Relaxed point defects in LiCu3P4Y8O8 (Aem2)

Each is one defect in a periodic cell, named by the atoms that it adds and removes. Nearby atoms may have rearranged, and its site needn't be the most stable one. Unless it was free, the lattice is the bulk crystal's, which may come from another functional.

Cu in place of one O atom (Cu19Li6O47P24Y48, charge -2, atomic moments summing to 0.6 μB), relaxed in r2SCAN:
144
Lattice="0 0 13.4279 0 -11.6309 6.714 14.0966 0 0" pbc="T T T"
Y 2.08 -0.088 1.12
O 9.763 -0.007 1.104
Cu 4.641 -0.033 1.151
P 0.066 -1.931 2.245
P 7.101 -1.938 2.24
O 11.429 -3.857 3.341
Cu 14.076 -3.872 3.347
Y 4.906 -3.815 3.319
Y 9.167 -0.011 3.347
O 11.422 -0.004 3.338
O 2.655 -3.941 3.383
Y 9.18 -3.851 3.353
Y 4.864 -0.011 3.677
Y 12.012 -5.811 4.439
Y 2.095 -1.962 4.426
Y 2.063 -5.813 4.488
O 4.362 -5.803 4.473
Cu 7.056 -5.793 4.465
O 9.761 -5.808 4.491
Cu 7.058 -1.933 4.481
O 9.757 -1.927 4.496
Y 12.034 -1.923 4.499
O 4.337 -2.022 4.643
P 7.053 -7.728 5.583
P 14.026 -7.744 5.579
P 7.079 -3.866 5.598
P 14.068 -3.866 5.585
P 14.028 -0.004 5.603
O 2.49 -9.524 6.615
Y 4.837 -9.434 6.566
Li 0.433 -9.67 6.694
Y 9.156 -9.703 6.714
O 11.428 -9.704 6.72
O 2.633 -5.786 6.688
Y 4.929 -5.768 6.68
Y 9.213 -5.807 6.707
O 11.545 -5.801 6.72
Li 13.757 -5.806 6.703
Li 0.37 -1.933 6.707
Y 9.165 -1.934 6.714
O 11.421 -1.942 6.722
O 2.504 -1.938 6.772
Y 4.887 -1.947 6.786
Cu 7.023 -11.629 7.834
Y 12.027 -11.587 7.837
Cu 7.074 -7.751 7.827
Y 12.014 -7.804 7.823
O 9.764 -7.732 7.802
O 4.323 -7.627 7.827
Y 2.059 -3.928 7.834
O 4.327 -3.875 7.821
Cu 7.077 -3.875 7.832
O 9.751 -3.887 7.824
Y 12.005 -3.83 7.839
O 4.342 -0.009 7.843
Y 12.01 -0.049 7.84
Y 2.076 -7.686 7.854
P 14.083 -9.699 8.948
P 7.065 -5.814 8.942
P 7.107 -9.681 8.955
P 0.009 -5.821 8.954
P 7.077 -1.939 8.961
P 14.032 -1.941 8.955
Y 4.91 -7.807 10.047
O 2.649 -3.921 10.038
Y 4.924 -3.912 10.042
Cu 0.049 -11.623 10.079
Y 9.178 -7.762 10.065
O 11.426 -7.77 10.054
Cu 14.074 -7.759 10.063
O 2.654 -7.73 10.074
Y 9.17 -3.89 10.077
O 11.414 -3.883 10.062
Cu 14.079 -3.88 10.057
Y 4.912 -0.006 10.123
Cu 14.069 0 10.068
O 2.628 -11.592 10.361
O 4.338 -1.999 11.048
Y 2.078 -5.819 11.149
Y 2.061 -9.655 11.237
Cu 7.076 -9.7 11.195
O 9.761 -9.702 11.221
Y 12.015 -9.709 11.157
O 4.349 -5.833 11.196
Cu 7.031 -5.838 11.177
O 9.751 -5.825 11.187
Y 12.026 -5.821 11.207
Y 2.059 -1.944 11.154
Cu 7.075 -1.943 11.2
O 9.757 -1.949 11.216
Y 12.011 -1.949 11.168
O 4.344 -9.588 11.322
P 7.064 -11.628 12.342
P 7.072 -7.76 12.313
P 14.062 -7.753 12.302
P 7.068 -3.9 12.296
P 14.028 -3.901 12.289
Y 4.869 -2.209 13.284
O 2.603 -2.121 13.272
Y 9.212 -9.693 13.436
O 11.543 -9.687 13.442
Li 13.753 -9.69 13.427
O 2.503 -5.859 13.404
Y 4.886 -5.874 13.402
Li 0.374 -5.812 13.416
Y 9.164 -5.82 13.411
O 11.42 -5.825 13.426
Y 9.203 -1.929 13.442
O 11.556 -1.928 13.443
Li 13.829 -1.945 13.413
O 2.636 -9.69 13.481
Y 4.929 -9.683 13.478
O 9.76 -11.618 14.544
Cu 7.077 -7.75 14.547
O 9.751 -7.765 14.536
O 4.328 -7.744 14.54
O 4.324 -4.046 14.521
Cu 7.074 -3.873 14.54
O 9.765 -3.871 14.517
Y 12.014 -3.923 14.534
Y 2.075 -11.586 14.56
Cu 7.055 -11.629 14.574
Y 2.059 -7.794 14.56
Y 12.006 -7.707 14.55
Y 2.09 -3.825 14.583
P 0.006 -9.691 15.676
P 7.068 -9.681 15.672
P 7.079 -5.806 15.658
P 14.038 -5.812 15.661
O 2.652 -11.625 16.755
Y 9.177 -11.621 16.806
O 11.425 -11.628 16.799
O 2.647 -7.712 16.763
Y 4.925 -7.699 16.759
Y 9.173 -7.75 16.788
O 11.417 -7.75 16.772
Cu 14.081 -7.745 16.775
Y 2.079 -9.69 17.834
O 4.33 -9.626 17.793
Cu 7.057 -9.687 17.907
O 9.753 -9.673 17.909
Y 12.029 -9.682 17.932
P 0.013 -11.622 19.018
P 7.085 -11.626 19.02

Cu in place of one P atom (Cu19Li6O48P23Y48, charge -2, atomic moments summing to 1.3 μB), loosely relaxed in r2SCAN:
144
Lattice="0 0 13.4279 0 -11.6309 6.714 14.0966 0 0" pbc="T T T"
Cu 7.045 -0.054 1.079
O 9.775 -0.075 1.069
Y 2.097 -0.049 1.121
O 4.319 -0.044 1.061
P 7.04 -1.969 2.231
P 0.036 -1.936 2.24
Cu -0.001 -3.868 3.348
O 2.668 -3.873 3.338
O 11.426 -3.866 3.337
Y 4.934 -3.869 3.351
Y 9.159 -3.85 3.35
Y 12.015 -5.804 4.44
Y 2.108 -1.918 4.428
Y 2.064 -5.804 4.492
O 4.344 -5.804 4.475
Cu 7.065 -5.808 4.476
O 9.761 -5.802 4.489
O 4.351 -1.953 4.503
O 9.736 -1.95 4.486
Cu 7.029 -1.939 4.479
Y 12.004 -1.917 4.477
P 14.092 -7.757 5.591
P 7.051 -7.746 5.589
P 7.049 -3.876 5.595
P 14.094 -3.87 5.582
Li 0.35 -9.694 6.713
O 2.533 -9.694 6.736
O 11.412 -9.695 6.732
O 2.65 -5.797 6.702
Y 4.927 -5.804 6.701
Y 9.215 -5.799 6.71
O 11.574 -5.793 6.709
Li 13.748 -5.814 6.706
Li 0.349 -1.932 6.699
O 2.53 -1.922 6.719
Y 4.89 -1.923 6.708
Y 9.159 -1.921 6.695
O 11.437 -1.922 6.709
Y 4.986 -9.699 6.781
Y 9.075 -9.7 6.773
Y 11.997 -11.589 7.837
Y 11.996 -7.802 7.839
Y 2.099 -7.712 7.838
O 4.328 -7.72 7.79
Cu 7.055 -7.667 7.809
O 9.771 -7.687 7.795
Y 2.077 -3.917 7.828
O 4.33 -3.853 7.811
Cu 7.045 -3.851 7.821
O 9.765 -3.872 7.812
Y 12.018 -3.822 7.827
O 4.332 -0.009 7.832
Y 12.015 -0.042 7.848
Cu 7.053 -9.696 8.947
P 7.052 -1.931 8.936
P 14.054 -9.695 8.957
P 0.039 -5.822 8.954
P 7.041 -5.772 8.953
P 14.062 -1.94 8.956
Y 5.02 -11.56 10.03
Y 9.076 -11.579 10.031
Cu 0.001 -11.627 10.062
O 2.694 -11.613 10.052
O 11.4 -11.617 10.054
Cu -0.001 -7.758 10.063
O 2.685 -7.77 10.057
Y 5.002 -7.805 10.05
Y 9.099 -7.788 10.051
O 11.413 -7.763 10.06
O 2.667 -3.883 10.051
Y 4.93 -3.879 10.064
Y 9.166 -3.896 10.062
O 11.429 -3.889 10.051
Cu 14.094 -3.883 10.06
O 2.669 -0.01 10.081
Y 4.935 -0.007 10.092
O 11.427 -0.005 10.078
Y 2.1 -5.833 11.146
Y 2.081 -9.695 11.204
Y 11.998 -9.694 11.156
O 4.346 -5.801 11.216
Cu 7.031 -5.805 11.195
O 9.74 -5.802 11.199
Y 12.012 -5.833 11.196
Y 2.063 -1.953 11.205
O 4.344 -1.95 11.184
Cu 7.064 -1.954 11.162
O 9.759 -1.952 11.197
Y 12.014 -1.95 11.153
O 4.333 -9.687 11.251
Cu 7.069 -9.662 11.269
O 9.769 -9.684 11.272
P 7.046 -11.629 12.315
P 14.095 -11.629 12.297
P 0 -7.759 12.298
P 7.044 -7.725 12.349
P 7.048 -3.869 12.311
P 14.095 -3.888 12.294
P 7.051 -0.023 12.275
P 14.092 -0.002 12.303
O 2.65 -9.691 13.45
Y 4.926 -9.687 13.431
Y 9.214 -9.687 13.444
Li 13.753 -9.693 13.424
Li 0.346 -5.823 13.415
O 2.53 -5.832 13.435
Y 4.892 -5.828 13.424
Y 9.157 -5.829 13.413
O 11.437 -5.832 13.426
O 2.648 -1.962 13.411
Y 9.21 -1.952 13.419
O 11.575 -1.964 13.419
Y 4.927 -1.948 13.409
Li 13.748 -1.944 13.418
O 11.575 -9.692 13.46
Cu 7.047 -11.625 14.548
O 9.763 -11.616 14.546
O 4.333 -3.9 14.527
Cu 7.045 -3.9 14.542
O 9.761 -3.88 14.526
Y 12.013 -3.931 14.542
Y 2.08 -3.839 14.542
Y 2.08 -11.58 14.565
Y 2.077 -7.805 14.565
O 9.766 -7.763 14.551
O 4.329 -7.742 14.551
Cu 7.044 -7.744 14.574
Y 12.019 -7.713 14.563
P 0.036 -9.694 15.682
P 7.043 -9.689 15.663
P 7.053 -5.816 15.677
P 14.062 -5.817 15.672
Y 9.161 -11.621 16.805
Cu 14.094 -11.629 16.786
Y 9.167 -7.759 16.805
Cu 14.094 -7.753 16.788
O 2.668 -7.745 16.796
Y 4.928 -7.744 16.806
O 11.429 -7.75 16.793
Y 2.107 -9.694 17.893
O 4.354 -9.691 17.914
Cu 7.035 -9.69 17.901
O 9.738 -9.69 17.892
Y 12.006 -9.694 17.946

Cu in place of one P atom (Cu19Li6O48P23Y48, charge -4), relaxed in r2SCAN:
144
Lattice="0 0 13.4279 0 -11.6309 6.714 14.0966 0 0" pbc="T T T"
O 4.315 -0.075 1.036
O 9.785 -0.118 1.047
Cu 7.052 -0.072 1.074
Y 2.113 -0.045 1.124
P 7.038 -1.977 2.23
P 0.038 -1.932 2.238
O 2.66 -3.872 3.328
Y 4.937 -3.863 3.346
O 11.436 -3.862 3.323
Cu 14.095 -3.863 3.344
Y 9.158 -3.844 3.344
Y 12.013 -5.793 4.437
Y 2.121 -1.912 4.423
Y 2.065 -5.797 4.49
O 4.338 -5.794 4.468
Cu 7.063 -5.783 4.452
O 9.767 -5.789 4.482
O 4.341 -1.987 4.523
O 9.744 -1.982 4.504
Cu 7.03 -1.927 4.472
Y 11.99 -1.911 4.475
P 14.09 -7.753 5.595
P 7.055 -7.713 5.557
P 7.049 -3.864 5.593
P 14.095 -3.862 5.579
P 7.043 -0.012 5.642
Li 0.356 -9.692 6.717
O 2.517 -9.694 6.738
O 11.415 -9.694 6.73
O 2.636 -5.778 6.69
Y 4.926 -5.793 6.692
Y 9.21 -5.786 6.699
O 11.591 -5.773 6.698
Li 13.74 -5.809 6.705
Li 0.358 -1.925 6.697
O 2.519 -1.912 6.721
Y 4.9 -1.913 6.706
Y 9.152 -1.912 6.692
O 11.444 -1.911 6.715
Y 5.027 -9.689 6.837
Y 9.049 -9.689 6.83
O 4.314 -7.677 7.744
Y 11.981 -11.584 7.843
Y 11.98 -7.804 7.843
Y 2.114 -7.712 7.838
Cu 7.054 -7.673 7.783
O 9.785 -7.638 7.756
Y 2.08 -3.912 7.825
O 9.768 -3.862 7.807
O 4.326 -3.841 7.805
Cu 7.043 -3.841 7.819
Y 12.014 -3.815 7.821
O 4.326 -0.011 7.846
Cu 7.046 -0.002 7.867
Y 12.013 -0.038 7.858
Cu 7.056 -9.685 8.95
P 7.036 -5.766 8.937
P 14.05 -9.693 8.957
P 0.041 -5.825 8.952
P 7.052 -1.932 8.954
P 14.062 -1.94 8.957
Y 5.046 -11.511 10.011
Y 9.055 -11.527 10.012
Y 5.054 -7.873 10.005
Y 9.049 -7.858 10.007
O 2.66 -3.882 10.041
O 11.436 -3.892 10.04
Cu 0.001 -11.624 10.062
O 2.69 -11.611 10.052
O 11.405 -11.619 10.06
O 2.696 -7.773 10.051
O 11.404 -7.763 10.059
Cu 14.095 -7.758 10.062
Y 4.935 -3.891 10.058
Y 9.16 -3.911 10.055
Cu 14.094 -3.888 10.058
O 2.663 -0.016 10.091
Y 4.939 -0.006 10.104
O 11.435 -0.014 10.088
Cu 14.094 0.001 10.08
Y 2.123 -5.843 11.14
Y 12.012 -1.958 11.15
Y 2.099 -9.69 11.2
Y 11.981 -9.691 11.151
O 4.341 -5.758 11.243
Cu 7.031 -5.827 11.182
O 9.742 -5.767 11.221
Y 11.988 -5.842 11.189
Y 2.066 -1.958 11.202
O 4.339 -1.958 11.183
Cu 7.063 -1.965 11.172
O 9.766 -1.964 11.194
O 4.321 -9.697 11.303
Cu 7.064 -9.693 11.279
O 9.781 -9.692 11.331
P 14.095 -11.624 12.297
P 0 -7.762 12.297
P 0.001 -3.894 12.292
P 7.048 -3.883 12.303
P 7.054 -0.025 12.275
P 14.091 -0.002 12.309
P 7.041 -7.738 12.355
Y 4.925 -9.693 13.443
Li 13.747 -9.692 13.428
Li 0.356 -5.829 13.411
O 2.52 -5.842 13.439
Y 4.9 -5.839 13.421
Y 9.152 -5.841 13.406
O 11.444 -5.842 13.427
O 2.635 -1.975 13.403
Y 4.927 -1.954 13.407
Y 9.207 -1.962 13.413
O 11.591 -1.981 13.41
Li 13.741 -1.947 13.418
O 2.636 -9.693 13.47
Y 9.208 -9.692 13.46
O 11.591 -9.692 13.48
O 4.327 -3.907 14.521
Cu 7.044 -3.902 14.53
O 9.766 -3.887 14.519
Y 12.011 -3.939 14.536
Y 2.081 -3.843 14.538
Y 2.081 -11.579 14.575
O 9.768 -11.617 14.56
Y 2.082 -7.808 14.574
O 9.768 -7.766 14.559
O 4.325 -7.743 14.562
Cu 7.042 -7.746 14.58
Y 12.013 -7.716 14.571
P 0.038 -9.694 15.69
P 7.041 -9.686 15.674
P 7.051 -5.807 15.663
P 14.062 -5.816 15.671
Y 9.158 -11.622 16.816
Y 9.16 -7.755 16.813
Cu 14.092 -7.752 16.793
O 2.662 -7.736 16.805
Y 4.937 -7.743 16.816
O 11.435 -7.738 16.799
Y 2.123 -9.691 17.901
O 4.351 -9.69 17.888
Cu 7.04 -9.688 17.915
O 9.745 -9.689 17.855
Y 11.99 -9.691 17.951

Cu in place of one P atom (Cu19Li6O48P23Y48, charge -1, atomic moments summing to 0.6 μB), loosely relaxed in r2SCAN:
144
Lattice="0 0 13.4279 0 -11.6309 6.714 14.0966 0 0" pbc="T T T"
Y 2.085 -0.055 1.118
O 9.783 -0.073 1.069
O 4.31 -0.049 1.061
Cu 7.039 -0.041 1.081
P 7.041 -1.962 2.232
P 0.035 -1.939 2.24
Cu -0.001 -3.87 3.35
O 2.668 -3.876 3.341
O 11.427 -3.869 3.341
Y 4.926 -3.872 3.354
Y 9.168 -3.854 3.353
Y 12.016 -5.806 4.442
Y 2.102 -1.925 4.431
Y 2.062 -5.806 4.495
O 4.346 -5.809 4.481
Cu 7.066 -5.83 4.503
O 9.758 -5.808 4.495
O 4.35 -1.948 4.498
Cu 7.028 -1.942 4.482
O 9.738 -1.945 4.481
Y 12.011 -1.923 4.48
P 7.05 -7.781 5.625
P 14.093 -7.758 5.591
P 7.049 -3.884 5.597
P 14.094 -3.872 5.583
Li 0.349 -9.696 6.711
O 2.533 -9.697 6.732
O 11.421 -9.697 6.729
O 2.65 -5.804 6.707
Y 4.916 -5.806 6.708
Y 9.229 -5.801 6.718
O 11.572 -5.799 6.713
Li 13.749 -5.816 6.706
Li 0.348 -1.933 6.699
O 2.531 -1.924 6.718
Y 4.877 -1.926 6.708
Y 9.17 -1.922 6.694
O 11.439 -1.925 6.709
Y 4.944 -9.71 6.769
Y 9.111 -9.71 6.763
Y 12.009 -11.593 7.835
Y 12.005 -7.803 7.839
Y 2.09 -7.714 7.838
O 4.329 -7.732 7.804
Cu 7.057 -7.657 7.837
O 9.769 -7.702 7.807
Y 2.073 -3.919 7.829
O 4.329 -3.856 7.812
Cu 7.047 -3.854 7.824
O 9.766 -3.873 7.813
Y 12.022 -3.824 7.829
O 4.335 -0.006 7.825
Y 12.017 -0.042 7.844
Cu 7.052 -9.708 8.94
P 7.051 -1.925 8.919
P 14.055 -9.695 8.956
P 0.038 -5.82 8.954
P 7.042 -5.773 8.967
P 14.062 -1.939 8.954
Y 4.984 -11.571 10.026
Y 9.109 -11.588 10.027
Cu 0.001 -11.629 10.062
O 2.685 -11.618 10.052
O 11.408 -11.62 10.054
Cu -0.001 -7.757 10.063
O 2.671 -7.764 10.062
Y 4.959 -7.782 10.065
Y 9.143 -7.763 10.067
O 11.428 -7.756 10.064
O 2.664 -3.881 10.052
Y 4.917 -3.874 10.065
Y 9.179 -3.89 10.065
O 11.433 -3.885 10.052
Cu 14.094 -3.879 10.059
O 2.668 -0.009 10.075
Y 4.926 -0.007 10.085
O 11.428 -0.003 10.073
Y 2.072 -9.695 11.204
O 4.334 -9.683 11.234
Y 12.006 -9.695 11.156
Y 2.087 -5.824 11.15
O 4.341 -5.802 11.215
Cu 7.03 -5.793 11.204
O 9.746 -5.801 11.201
Y 12.025 -5.824 11.201
Y 2.06 -1.951 11.203
O 4.344 -1.948 11.181
Cu 7.064 -1.947 11.154
O 9.758 -1.95 11.195
Y 12.016 -1.947 11.152
O 9.769 -9.679 11.257
Cu 7.072 -9.629 11.259
P -0.001 -11.63 12.297
P 7.048 -11.612 12.27
P 0.001 -7.757 12.3
P 7.043 -7.714 12.347
P 7.048 -3.864 12.316
P 14.095 -3.888 12.294
P 7.05 -0.024 12.276
P 14.094 -0.003 12.301
O 2.649 -9.689 13.442
Y 4.916 -9.681 13.426
Y 9.227 -9.681 13.44
Li 13.754 -9.693 13.423
Li 0.343 -5.821 13.418
O 2.529 -5.829 13.436
Y 4.878 -5.824 13.429
Y 9.169 -5.824 13.418
O 11.441 -5.827 13.428
O 2.645 -1.965 13.409
Y 4.918 -1.951 13.407
Y 9.219 -1.952 13.418
O 11.575 -1.965 13.418
Li 13.75 -1.946 13.417
O 11.574 -9.69 13.454
Cu 7.048 -11.614 14.515
O 9.761 -11.614 14.539
O 4.335 -3.9 14.531
O 9.759 -3.88 14.53
Y 12.015 -3.93 14.545
Y 2.078 -3.84 14.544
Y 2.079 -11.579 14.56
Y 2.072 -7.804 14.564
O 9.767 -7.762 14.551
O 4.328 -7.742 14.551
Cu 7.045 -7.74 14.574
Y 12.023 -7.711 14.561
Cu 7.045 -3.898 14.553
P 0.035 -9.694 15.679
P 7.043 -9.692 15.656
P 7.053 -5.824 15.695
P 14.062 -5.817 15.673
Y 9.17 -11.62 16.8
Cu 14.095 -11.629 16.782
Y 9.18 -7.761 16.803
O 11.431 -7.752 16.792
Cu 14.095 -7.754 16.787
O 2.665 -7.745 16.794
Y 4.915 -7.745 16.804
Y 2.099 -9.695 17.885
O 4.35 -9.693 17.916
Cu 7.034 -9.691 17.895
O 9.74 -9.693 17.899
Y 12.015 -9.695 17.939

Cu in place of one P atom (Cu19Li6O48P23Y48, charge -3, atomic moments summing to 0.7 μB), loosely relaxed in r2SCAN:
144
Lattice="0 0 13.4279 0 -11.6309 6.714 14.0966 0 0" pbc="T T T"
O 4.304 -0.075 1.037
O 9.795 -0.115 1.048
Y 2.097 -0.055 1.116
Cu 7.048 -0.057 1.076
P 7.038 -1.968 2.229
P 0.037 -1.935 2.238
Cu -0.001 -3.866 3.346
O 2.665 -3.873 3.337
Y 4.937 -3.862 3.349
O 11.431 -3.865 3.333
Y 9.158 -3.843 3.347
Y 12.013 -5.802 4.437
Y 2.116 -1.911 4.424
Y 2.064 -5.805 4.486
O 4.341 -5.799 4.47
Cu 7.064 -5.803 4.475
O 9.764 -5.795 4.484
O 4.344 -1.97 4.513
O 9.744 -1.969 4.496
Cu 7.031 -1.928 4.473
Y 11.996 -1.91 4.474
P 14.091 -7.755 5.593
P 7.051 -7.741 5.59
P 7.049 -3.869 5.591
P 14.095 -3.865 5.579
Li 0.348 -9.695 6.714
O 2.523 -9.693 6.742
O 11.416 -9.695 6.735
O 2.638 -5.777 6.689
Y 4.924 -5.793 6.695
Y 9.213 -5.788 6.703
O 11.583 -5.775 6.7
Li 13.747 -5.81 6.704
Li 0.35 -1.929 6.697
O 2.525 -1.922 6.718
Y 4.894 -1.916 6.703
Y 9.157 -1.915 6.691
O 11.441 -1.92 6.712
Y 4.987 -9.697 6.832
Y 9.073 -9.699 6.831
Y 11.997 -11.594 7.834
Y 11.995 -7.799 7.837
Y 2.096 -7.704 7.832
O 4.306 -7.68 7.764
Cu 7.046 -7.667 7.807
O 9.787 -7.65 7.773
Y 2.077 -3.913 7.832
Cu 7.044 -3.85 7.819
O 9.767 -3.865 7.811
O 4.326 -3.845 7.809
Y 12.017 -3.818 7.829
O 4.33 -0.01 7.84
Y 12.014 -0.044 7.851
Cu 7.055 -9.696 8.945
P 7.04 -5.773 8.949
P 7.05 -1.931 8.936
P 14.053 -9.695 8.957
P 0.038 -5.822 8.953
P 14.063 -1.94 8.955
O 2.692 -11.607 10.047
Y 5.026 -11.511 10.001
Y 9.079 -11.53 10.005
Y 5.001 -7.848 10.023
Y 9.098 -7.837 10.023
Cu 0.002 -11.627 10.063
O 11.407 -11.614 10.053
Cu -0.001 -7.757 10.063
O 2.68 -7.775 10.053
O 11.417 -7.765 10.059
O 2.663 -3.882 10.051
Y 4.931 -3.886 10.061
Y 9.164 -3.905 10.059
O 11.433 -3.891 10.051
Cu 14.093 -3.884 10.059
O 2.666 -0.011 10.082
Y 4.938 -0.005 10.1
O 11.431 -0.008 10.081
Cu 14.095 0.001 10.075
Y 2.106 -5.84 11.142
Y 12.013 -1.95 11.149
Y 2.083 -9.695 11.209
Y 11.999 -9.695 11.162
O 4.34 -5.786 11.224
Cu 7.031 -5.816 11.189
O 9.745 -5.79 11.207
Y 12.004 -5.84 11.192
Y 2.064 -1.95 11.2
O 4.341 -1.956 11.181
Cu 7.064 -1.958 11.163
O 9.762 -1.961 11.193
O 4.317 -9.685 11.287
Cu 7.07 -9.663 11.27
O 9.79 -9.682 11.319
P 0 -11.627 12.298
P 7.045 -11.626 12.317
P 0 -7.76 12.299
P 7.043 -7.729 12.349
P 0.002 -3.893 12.292
P 7.047 -3.877 12.307
P 7.052 -0.025 12.277
P 14.092 -0.004 12.305
Y 4.925 -9.688 13.44
Li 13.755 -9.693 13.428
Li 0.347 -5.825 13.414
O 2.527 -5.831 13.434
Y 4.895 -5.836 13.42
Y 9.155 -5.837 13.407
O 11.441 -5.833 13.424
O 2.638 -1.98 13.401
Y 4.927 -1.956 13.406
Y 9.209 -1.962 13.414
O 11.586 -1.985 13.407
Li 13.749 -1.949 13.416
O 2.641 -9.692 13.469
Y 9.214 -9.688 13.458
O 11.586 -9.691 13.482
O 4.33 -3.908 14.524
Cu 7.044 -3.902 14.54
O 9.763 -3.889 14.522
Y 12.012 -3.936 14.544
Y 2.08 -3.841 14.546
Y 2.082 -11.585 14.566
Cu 7.047 -11.624 14.552
O 9.765 -11.618 14.556
Y 2.079 -7.8 14.567
O 9.768 -7.762 14.559
O 4.326 -7.742 14.559
Cu 7.043 -7.747 14.576
Y 12.018 -7.71 14.566
P 0.038 -9.694 15.687
P 7.041 -9.689 15.671
P 7.052 -5.817 15.676
P 14.063 -5.817 15.672
Y 9.159 -11.62 16.815
Y 9.166 -7.759 16.813
Cu 14.093 -7.753 16.791
O 2.664 -7.745 16.798
Y 4.931 -7.746 16.814
O 11.433 -7.747 16.795
Y 2.115 -9.695 17.901
O 4.349 -9.691 17.901
Cu 7.037 -9.689 17.912
O 9.744 -9.69 17.875
Y 11.997 -9.695 17.953

Cu in place of one Y atom (Cu19Li6O48P24Y47, charge -2), relaxed in r2SCAN:
144
Lattice="0 0 13.4279 0 -11.6309 6.714 14.0966 0 0" pbc="T T T"
Cu 7.136 -0.039 1.138
O 9.808 -0.354 1.311
P 0.03 -1.934 2.235
P 6.998 -1.956 2.252
Cu 0.031 -3.869 3.347
O 2.677 -3.868 3.344
Y 9.185 -3.854 3.348
O 11.441 -3.853 3.337
Y 4.927 -3.884 3.358
O 2.685 -0.001 3.354
Y 9.196 -0.021 3.382
Cu 14.088 0.001 3.351
Y 12.027 -5.784 4.423
Y 2.097 -1.929 4.432
Y 2.076 -5.828 4.502
O 4.356 -5.811 4.481
Cu 7.092 -5.802 4.468
O 9.764 -5.776 4.474
O 4.348 -1.94 4.504
Cu 7.026 -1.937 4.484
O 9.763 -1.946 4.495
Y 12.053 -1.935 4.496
P 0.085 -7.745 5.583
P 7.041 -7.737 5.59
P 0.026 -3.875 5.584
P 7.053 -3.871 5.597
P 0.018 -0.006 5.593
P 7.048 0.001 5.601
O 2.647 -9.692 6.719
Y 4.886 -9.692 6.715
Cu 7.895 -9.687 6.713
O 11.726 -9.692 6.708
Li 13.716 -9.692 6.698
O 2.677 -5.819 6.718
Y 4.939 -5.835 6.712
Y 9.227 -5.784 6.71
O 11.612 -5.781 6.666
Li 13.716 -5.827 6.696
Li 0.393 -1.941 6.707
O 2.538 -1.937 6.72
Y 4.882 -1.936 6.717
Y 9.174 -1.936 6.704
O 11.455 -1.94 6.709
Y 2.059 -11.619 7.807
O 4.341 -11.623 7.826
Y 2.058 -7.767 7.808
O 4.34 -7.761 7.822
Y 2.095 -3.941 7.831
O 4.343 -3.858 7.814
Cu 7.037 -3.869 7.827
O 9.774 -3.866 7.815
Y 12.037 -3.829 7.833
Y 12.038 -0.054 7.837
O 4.342 -0.016 7.818
Cu 7.04 -0.003 7.832
O 9.774 0 7.807
Y 11.929 -11.617 7.859
Y 11.925 -7.77 7.86
Cu 7.137 -7.706 7.856
O 9.804 -7.395 8.027
P 0.027 -5.824 8.949
P 7.054 -1.935 8.947
P 0.043 -9.694 8.965
P 7.045 -9.686 8.965
P 6.997 -5.786 8.965
P 14.084 -1.948 8.952
Y 4.933 -11.615 10.056
O 11.472 -11.605 10.137
O 2.685 -7.754 10.068
Y 4.933 -7.766 10.052
O 11.471 -7.782 10.138
Cu 14.084 -7.754 10.065
Y 9.195 -7.731 10.098
Cu 0.034 -3.884 10.061
O 2.674 -3.888 10.058
Y 4.925 -3.87 10.071
Y 9.183 -3.902 10.062
O 11.44 -3.906 10.052
O 11.468 -0.075 10.055
O 2.682 -0.002 10.064
Y 9.196 -0.006 10.053
Cu 14.084 -0.003 10.069
Y 2.096 -5.828 11.146
Y 12.03 -1.974 11.134
Y 2.077 -9.693 11.189
O 4.355 -9.69 11.198
Cu 7.095 -9.693 11.206
O 9.761 -9.693 11.247
Y 12.033 -9.693 11.198
O 4.348 -5.813 11.219
Cu 7.023 -5.815 11.198
O 9.764 -5.807 11.211
Y 12.053 -5.821 11.215
Cu 7.093 -1.953 11.182
O 9.763 -1.979 11.188
Y 2.076 -1.926 11.217
O 4.355 -1.943 11.193
P 0.022 -7.753 12.308
P 7.05 -7.747 12.312
P 0.025 -3.885 12.298
P 7.05 -3.878 12.313
P 0.081 -0.011 12.297
P 7.038 -0.012 12.301
O 2.66 -9.693 13.439
Y 4.931 -9.693 13.421
Y 9.223 -9.692 13.445
Li 13.829 -9.694 13.43
Li 0.393 -5.816 13.422
O 2.539 -5.817 13.434
Y 4.882 -5.813 13.432
Y 9.174 -5.816 13.42
O 11.454 -5.814 13.427
Y 9.227 -1.965 13.424
O 11.612 -1.973 13.376
O 2.676 -1.934 13.432
Y 4.938 -1.915 13.424
Li 13.722 -1.93 13.409
O 11.57 -9.694 13.457
O 9.773 -7.754 14.52
O 4.342 -7.737 14.528
Cu 7.037 -7.747 14.542
Y 12.036 -7.705 14.548
O 4.343 -3.893 14.529
Cu 7.038 -3.878 14.542
O 9.774 -3.885 14.528
Y 12.036 -3.924 14.545
Y 2.094 -3.816 14.546
Y 2.094 -11.585 14.57
Y 2.095 -7.801 14.571
P 6.998 -9.687 15.64
P 0.025 -9.695 15.683
P 7.054 -5.81 15.66
P 14.083 -5.811 15.666
Y 4.93 -11.624 16.805
O 2.684 -7.753 16.779
Y 4.932 -7.758 16.802
Cu 14.084 -7.751 16.784
Y 9.197 -7.748 16.766
O 11.47 -7.681 16.767
O 9.797 -9.692 17.512
Y 2.057 -9.694 17.933
O 4.342 -9.69 17.916
Cu 7.123 -9.693 17.859
Y 11.943 -9.694 17.881
